Relaxed crystal structures

LiNi3B2 (Imma), relaxed in r2SCAN:
{"group": "Imma", "cell": {"a": 5.913, "b": 8.181, "c": 4.755}, "sites": [["Li", "4e", 0, 0.25, 0.7376], ["Ni", "4c", 0.25, 0.25, 0.25], ["Ni", "8f", 0.2028, 0, 0], ["B", "8h", 0, 0.0627, 0.3281]]}

Hf3CoB2 (Amm2), relaxed in r2SCAN:
{"group": "Amm2", "cell": {"a": 3.176, "b": 3.39, "c": 15.6}, "sites": [["Hf", "2a", 0, 0, 0], ["B", "2b", 0.5, 0, 0.5564], ["B", "2a", 0, 0, 0.6154], ["Hf", "2b", 0.5, 0, 0.1723], ["Co", "2a", 0, 0, 0.7743], ["Hf", "2b", 0.5, 0, 0.3711]]}

Ti3CoB2 (Amm2), relaxed in r2SCAN:
{"group": "Amm2", "cell": {"a": 3.026, "b": 3.192, "c": 43.197}, "sites": [["Ti", "2a", 0, 0, 0], ["B", "2b", 0.5, 0, 0.5178], ["B", "2a", 0, 0, 0.5401], ["Ti", "2b", 0.5, 0, 0.0575], ["Ti", "2a", 0, 0, 0.5991], ["B", "2b", 0.5, 0, 0.1164], ["B", "2a", 0, 0, 0.1391], ["Ti", "2b", 0.5, 0, 0.6565], ["Ti", "2a", 0, 0, 0.1979], ["B", "2b", 0.5, 0, 0.7152], ["B", "2a", 0, 0, 0.7371], ["Ti", "2b", 0.5, 0, 0.2554], ["Co", "2a", 0, 0, 0.7906], ["Ti", "2b", 0.5, 0, 0.3237], ["Co", "2a", 0, 0, 0.8579], ["Ti", "2b", 0.5, 0, 0.3914], ["Co", "2a", 0, 0, 0.9257], ["Ti", "2b", 0.5, 0, 0.4588]]}

Ta3MoB2 (Amm2), relaxed in r2SCAN:
{"group": "Amm2", "cell": {"a": 3.177, "b": 3.255, "c": 45.477}, "sites": [["Ta", "2a", 0, 0, 0], ["B", "2b", 0.5, 0, 0.5168], ["B", "2a", 0, 0, 0.5397], ["Ta", "2b", 0.5, 0, 0.0562], ["Ta", "2a", 0, 0, 0.5959], ["B", "2b", 0.5, 0, 0.1122], ["B", "2a", 0, 0, 0.1353], ["Ta", "2b", 0.5, 0, 0.6517], ["Ta", "2a", 0, 0, 0.1914], ["B", "2b", 0.5, 0, 0.7078], ["B", "2a", 0, 0, 0.7305], ["Ta", "2b", 0.5, 0, 0.248], ["Mo", "2a", 0, 0, 0.7844], ["Ta", "2b", 0.5, 0, 0.3195], ["Mo", "2a", 0, 0, 0.8548], ["Ta", "2b", 0.5, 0, 0.3905], ["Mo", "2a", 0, 0, 0.9263], ["Ta", "2b", 0.5, 0, 0.4603]]}
